Relaxed point defects in Ag2CuPO4 (P1)

Each is one defect in a periodic cell, named by the atoms that it adds and removes. Nearby atoms may have rearranged, and its site needn't be the most stable one. Unless it was free, the lattice is the bulk crystal's, which may come from another functional.

Fe in place of one Cu atom (Ag16Cu7FeO32P8, atomic moments summing to 3.1 μB), loosely relaxed in r2SCAN:
64
Lattice="9.8857 0.0008 -0.0647 -1.211 -5.6111 8.4261 -4.6659 -4.2272 -8.3201" pbc="T T T"
Ag -2.429 -4.168 -6.346
Ag 2.47 -4.168 -6.317
O -1.146 -5.81 -5.366
O 0.5 -3.156 -5.368
O 3.82 -5.829 -5.345
O 5.422 -3.211 -5.248
Ag 7.523 -2.141 -4.24
Cu -0.546 -3.997 -4.067
Cu 4.309 -3.977 -3.983
O -3.94 -5.302 -3.112
O 1.033 -5.279 -3.119
O -1.647 -4.294 -2.601
O 3.215 -4.12 -2.504
Ag -0.093 -2.025 -2.262
Ag 4.878 -1.975 -2.264
Ag -0.541 -6.913 -2.162
Ag 4.335 -6.909 -2.155
P -3 -4.74 -2.035
P 1.914 -4.729 -1.98
O 6.221 -3.629 -1.299
O 0.763 -8.607 -1.157
O 7.879 -0.999 -1.203
O -4.067 -8.6 -1.139
O -2.565 -5.925 -1.084
O 2.383 -5.925 -1.075
O 1.143 -3.697 -1.147
O 2.931 -1.044 -1.146
Ag -0.52 -4.949 0.049
Ag 4.954 -0.018 -0.034
Ag 4.481 -4.993 0.055
Cu 1.807 -1.907 0.113
Cu 6.774 -1.889 0.065
Fe -3.55 -6.932 0.156
Cu 1.339 -6.794 0.229
O -1.884 -7.968 0.969
O 3.368 -3.226 1.042
O 2.855 -8.222 1.1
O -1.586 -3.189 1.083
O 5.257 -7.518 1.491
O 5.538 -1.983 1.498
O 0.618 -2.022 1.577
O 0.294 -6.954 1.789
Ag 6.68 -4.847 1.882
Ag 1.8 -4.806 2.027
P 3.859 -7.71 2.144
P 4.289 -2.615 2.116
P -1.083 -7.511 2.204
P -0.655 -2.627 2.176
O 3.362 -6.447 2.83
O -1.86 -6.486 3.032
O -0.147 -3.816 3.072
O 4.829 -3.754 3.053
Ag 1.477 -7.599 4.091
Ag 1.86 -2.828 4.201
Ag 6.795 -2.81 4.16
Cu 3.741 -4.652 4.306
Cu -1.241 -4.654 4.366
O 5.295 -5.962 5.196
O 0.318 -5.997 5.27
O 2.592 -4.959 5.75
O 7.492 -4.815 5.775
P 6.188 -5.415 6.327
P 1.28 -5.474 6.354
Ag -1.196 -5.649 8.327

Cr in place of one Cu atom (Ag16CrCu7O32P8, charge +3, atomic moments summing to 3.8 μB), loosely relaxed in r2SCAN:
64
Lattice="9.8857 0.0008 -0.0647 -1.211 -5.6111 8.4261 -4.6659 -4.2272 -8.3201" pbc="T T T"
Ag 2.46 -4.157 -6.27
Ag -2.614 -4.413 -5.891
O 0.482 -3.135 -5.409
O 5.532 -3.096 -5.391
O -1.056 -5.908 -5.292
O 3.847 -5.805 -5.347
Ag 2.102 -6.986 -4.169
Ag 7.542 -2.145 -4.156
Cu 4.431 -3.969 -4.088
Cu -0.508 -3.991 -4.024
O 1.1 -5.199 -3.126
O -3.874 -5.412 -3.04
O 3.305 -4.042 -2.58
O -1.652 -4.26 -2.525
Ag 4.307 -6.853 -2.307
Ag -0.373 -6.904 -2.238
Ag 4.943 -2.085 -2.214
Ag -0.051 -2.008 -2.216
P 2.017 -4.661 -2.006
P -2.932 -4.868 -1.95
O 7.908 -1.018 -1.241
O 0.728 -8.662 -1.102
O -2.426 -6.083 -1.054
O 2.495 -5.868 -1.11
O 6.203 -3.881 -1.096
O 1.26 -3.637 -1.147
O 2.995 -0.913 -1.118
O -4.105 -8.516 -1.049
Ag 4.532 -4.966 0.006
Ag -0.425 -4.873 -0.01
Cu 6.844 -1.965 0.041
Ag 5.021 -0.066 -0.038
Ag 9.834 -0.086 -0.047
Cr -3.484 -7.169 0.134
Cu 1.35 -6.811 0.105
Cu 1.882 -1.916 0.085
O -2.076 -8.084 0.99
O 3.348 -3.232 1.031
O 2.792 -8.183 1.077
O -1.601 -3.184 1.085
O 4.99 -6.979 1.343
O 5.529 -1.99 1.429
O 0.602 -2.005 1.513
O 0.109 -6.928 1.559
Ag 1.763 -4.818 1.959
Ag 6.802 -4.775 2.008
P 3.754 -7.583 2.109
P -1.162 -7.529 2.149
P 4.318 -2.671 2.09
P -0.649 -2.619 2.169
O 4.875 -3.867 2.947
O -1.967 -6.52 2.97
O 3.096 -6.495 2.951
O -0.138 -3.808 3.057
Ag 1.36 -7.647 4.223
Ag 1.918 -2.892 4.171
Cu 3.795 -4.754 4.28
Cu -1.248 -4.66 4.344
O 5.198 -6.014 5.25
O 0.258 -5.9 5.371
O 7.379 -4.761 5.689
O 2.506 -4.744 5.718
P 6.154 -5.432 6.324
P 1.289 -5.381 6.38

Cr in place of one Cu atom (Ag16CrCu7O32P8, charge +1, atomic moments summing to 3.4 μB), loosely relaxed in r2SCAN:
64
Lattice="9.8857 0.0008 -0.0647 -1.211 -5.6111 8.4261 -4.6659 -4.2272 -8.3201" pbc="T T T"
Ag 2.498 -4.147 -6.338
Ag -2.485 -4.25 -6.174
O 3.843 -5.818 -5.372
O -1.057 -5.858 -5.323
O 0.551 -3.114 -5.33
O 5.532 -3.12 -5.349
Ag 2.097 -7.012 -4.165
Cu 4.437 -3.976 -4.056
Ag -2.336 -2.144 -4.123
Cu -0.504 -3.981 -4.022
O -3.864 -5.322 -3.131
O 1.078 -5.221 -3.149
O 3.284 -4.09 -2.574
O -1.651 -4.205 -2.545
Ag -0.433 -6.931 -2.26
Ag 4.325 -6.845 -2.3
Ag 4.931 -2.056 -2.173
Ag -0.064 -1.991 -2.197
P -2.941 -4.827 -2.002
P 1.98 -4.687 -2.018
O -2.446 -6.067 -1.158
O 1.23 -3.656 -1.17
O 7.89 -1.019 -1.193
O -4.126 -8.562 -1.125
O 0.762 -8.634 -1.131
O 2.439 -5.897 -1.126
O 6.205 -3.846 -1.144
O 2.947 -0.97 -1.126
Ag -0.471 -4.91 -0.014
Ag 4.476 -4.937 -0.025
Ag 9.846 -0.055 -0.033
Ag 4.973 -0.034 -0.027
Cr -3.604 -7.093 0.053
Cu 1.338 -6.792 0.131
Cu 1.835 -1.857 0.121
Cu 6.799 -1.884 0.082
O 3.36 -3.195 1.021
O -2.082 -8.134 1.09
O 2.874 -8.134 1.082
O -1.588 -3.218 1.086
O 5.089 -6.978 1.515
O 5.593 -2.067 1.506
O 0.128 -6.965 1.571
O 0.634 -2.07 1.556
Ag 1.778 -4.82 1.952
Ag 6.762 -4.786 2.024
P 4.314 -2.66 2.108
P -1.144 -7.55 2.181
P 3.805 -7.566 2.166
P -0.648 -2.646 2.171
O -1.908 -6.505 3.002
O 3.099 -6.503 3.002
O 4.812 -3.869 2.985
O -0.153 -3.827 3.081
Ag 1.378 -7.708 4.214
Ag 1.887 -2.869 4.153
Cu 3.733 -4.722 4.293
Cu -1.26 -4.652 4.36
O 5.24 -6.015 5.247
O 0.288 -5.962 5.31
O 7.446 -4.833 5.735
O 2.541 -4.851 5.751
P 6.172 -5.441 6.336
P 1.27 -5.427 6.359

Cr in place of one Cu atom (Ag16CrCu7O32P8, charge -1, atomic moments summing to 3.4 μB), loosely relaxed in r2SCAN:
64
Lattice="9.8857 0.0008 -0.0647 -1.211 -5.6111 8.4261 -4.6659 -4.2272 -8.3201" pbc="T T T"
Ag 0.245 -4.23 -8.327
Ag -2.398 -4.191 -6.318
Ag 2.489 -4.167 -6.314
O 0.496 -3.19 -5.444
O -1.169 -5.809 -5.337
O 3.804 -5.831 -5.305
O 5.368 -3.224 -5.207
Ag 2.107 -7.042 -4.138
Cu -0.544 -3.977 -4.099
Cu 4.265 -3.971 -3.937
O -3.914 -5.25 -3.158
O 0.996 -5.241 -3.146
O -1.701 -4.083 -2.64
O 3.176 -4.129 -2.458
Ag -0.528 -6.94 -2.195
Ag -0.102 -2.031 -2.249
Ag 4.898 -1.996 -2.227
Ag 4.337 -6.873 -2.115
P -2.982 -4.699 -2.069
P 1.861 -4.737 -1.972
O 6.193 -3.668 -1.261
O -4.004 -8.62 -1.158
O -2.458 -5.918 -1.218
O 7.863 -1.005 -1.201
O 0.732 -8.626 -1.136
O 2.283 -5.975 -1.112
O 1.086 -3.728 -1.115
O 2.915 -1.09 -1.14
Cr -3.517 -6.953 0.094
Ag -0.597 -4.975 0.088
Ag 4.446 -5.037 0.071
Cu 1.781 -1.931 0.133
Cu 6.751 -1.903 0.069
Cu 1.325 -6.782 0.271
O -1.787 -7.821 0.925
O 2.87 -8.247 1.091
O 3.351 -3.197 1.056
O -1.571 -3.133 1.087
O 5.324 -7.735 1.473
O 5.503 -1.922 1.504
O 0.626 -1.996 1.634
Ag 6.644 -4.877 1.8
O 0.372 -6.927 1.888
Ag 1.822 -4.79 2.022
P 3.907 -7.762 2.12
P 4.275 -2.591 2.125
P -1.036 -7.476 2.227
P -0.658 -2.609 2.204
O 3.496 -6.434 2.739
O -1.81 -6.49 3.094
O -0.161 -3.814 3.087
O 4.831 -3.724 3.057
Ag 1.563 -7.529 4.036
Ag 6.3 -7.718 4.138
Ag 1.839 -2.854 4.244
Cu 3.747 -4.675 4.276
Cu -1.253 -4.644 4.387
O 5.294 -5.952 5.196
O 0.295 -6.031 5.282
O 2.608 -5.073 5.708
O 7.475 -4.797 5.799
P 1.29 -5.527 6.343
P 6.173 -5.416 6.341
Ag -1.187 -5.65 8.29

Cr in place of one Cu atom (Ag16CrCu7O32P8, atomic moments summing to 4.1 μB), loosely relaxed in r2SCAN:
64
Lattice="9.8857 0.0008 -0.0647 -1.211 -5.6111 8.4261 -4.6659 -4.2272 -8.3201" pbc="T T T"
Ag 2.509 -4.164 -6.348
Ag -2.455 -4.191 -6.249
O 0.575 -3.136 -5.378
O -1.08 -5.84 -5.32
O 3.835 -5.83 -5.341
O 5.488 -3.185 -5.323
Ag 2.593 -2.129 -4.192
Ag 7.526 -2.133 -4.249
Cu -0.499 -3.975 -4.071
Cu 4.412 -4.01 -4.016
O -3.865 -5.301 -3.153
O 1.075 -5.24 -3.16
O -1.668 -4.121 -2.621
O 3.27 -4.121 -2.531
Ag -0.443 -6.936 -2.267
Ag 4.368 -6.893 -2.227
Ag -0.069 -2.023 -2.197
Ag 4.905 -2.038 -2.195
P -2.93 -4.773 -2.051
P 1.96 -4.728 -2.005
O -2.398 -6.004 -1.228
O 6.224 -3.774 -1.209
O 7.886 -1.014 -1.199
O -4.126 -8.609 -1.097
O 0.747 -8.64 -1.134
O 2.415 -5.951 -1.134
O 1.202 -3.709 -1.148
O 2.938 -1.017 -1.139
Ag -0.519 -4.944 0.026
Ag 4.484 -4.915 -0.031
Ag -0.011 -0.022 -0.02
Ag 4.938 -0.014 -0.022
Cr -3.543 -6.924 0.113
Cu 1.826 -1.87 0.136
Cu 6.783 -1.877 0.078
Cu 1.332 -6.805 0.156
O 3.355 -3.192 1.041
O 2.835 -8.178 1.106
O -2.047 -8.04 1.082
O -1.548 -3.151 1.057
O 5.572 -2.037 1.512
O 5.087 -7.094 1.551
O 0.164 -6.911 1.631
O 0.657 -2.019 1.609
Ag 6.751 -4.817 1.885
Ag 1.804 -4.832 1.969
P 4.306 -2.646 2.125
P 3.793 -7.624 2.181
P -1.116 -7.515 2.208
P -0.634 -2.623 2.179
O 3.1 -6.542 3.012
O 4.816 -3.838 3.013
O -1.849 -6.507 3.094
O -0.15 -3.828 3.062
Ag 6.776 -2.826 4.147
Ag 1.873 -2.874 4.176
Cu 3.725 -4.724 4.294
Cu -1.253 -4.667 4.351
O 5.242 -6.011 5.236
O 0.282 -5.996 5.302
O 7.438 -4.821 5.737
O 2.528 -4.885 5.75
P 6.167 -5.44 6.331
P 1.25 -5.452 6.367

Cr in place of one Cu atom (Ag16CrCu7O32P8, charge +2, atomic moments summing to 2.7 μB), loosely relaxed in r2SCAN:
64
Lattice="9.8857 0.0008 -0.0647 -1.211 -5.6111 8.4261 -4.6659 -4.2272 -8.3201" pbc="T T T"
Ag 2.445 -4.17 -6.291
Ag -2.592 -4.386 -5.993
O 3.872 -5.798 -5.369
O 0.46 -3.133 -5.406
O 5.544 -3.095 -5.395
O -1.033 -5.874 -5.321
Ag 2.081 -6.987 -4.181
Ag 7.537 -2.146 -4.158
Cu 4.445 -3.959 -4.084
Cu -0.525 -3.989 -4.025
O -3.872 -5.406 -3.058
O 1.117 -5.184 -3.147
O 3.326 -4.054 -2.575
O -1.652 -4.269 -2.523
Ag -0.375 -6.909 -2.276
Ag 4.29 -6.844 -2.322
Ag 4.958 -2.068 -2.182
Ag -0.062 -1.991 -2.211
P -2.935 -4.878 -1.957
P 2.02 -4.649 -2.016
O 1.267 -3.614 -1.177
O 7.878 -1.033 -1.22
O 0.753 -8.636 -1.131
O -4.107 -8.496 -1.074
O -2.424 -6.097 -1.073
O 2.482 -5.856 -1.109
O 6.202 -3.9 -1.098
O 2.965 -0.909 -1.085
Ag 4.525 -4.955 -0.002
Ag -0.416 -4.855 -0.029
Ag 5.006 -0.064 -0.042
Ag 9.805 -0.117 -0.022
Cr -3.492 -7.158 0.123
Cu 1.347 -6.787 0.117
Cu 6.815 -1.91 0.07
Cu 1.849 -1.846 0.124
O -2.089 -8.083 0.987
O 3.38 -3.203 1.007
O 2.799 -8.193 1.072
O -1.587 -3.21 1.092
O 4.983 -6.973 1.339
O 5.611 -2.077 1.503
O 0.113 -6.958 1.558
O 0.648 -2.101 1.554
Ag 1.775 -4.797 1.945
Ag 6.778 -4.754 2.016
P 3.751 -7.587 2.107
P -1.169 -7.528 2.144
P 4.33 -2.674 2.099
P -0.645 -2.647 2.179
O 3.085 -6.505 2.945
O -1.97 -6.509 2.951
O 4.821 -3.888 2.974
O -0.162 -3.83 3.094
Ag 1.895 -2.886 4.144
Ag 1.366 -7.658 4.222
Cu 3.738 -4.717 4.3
Cu -1.281 -4.633 4.367
O 5.227 -6.007 5.236
O 0.285 -5.907 5.36
O 7.436 -4.822 5.738
O 2.543 -4.789 5.771
P 6.162 -5.438 6.33
P 1.29 -5.385 6.389
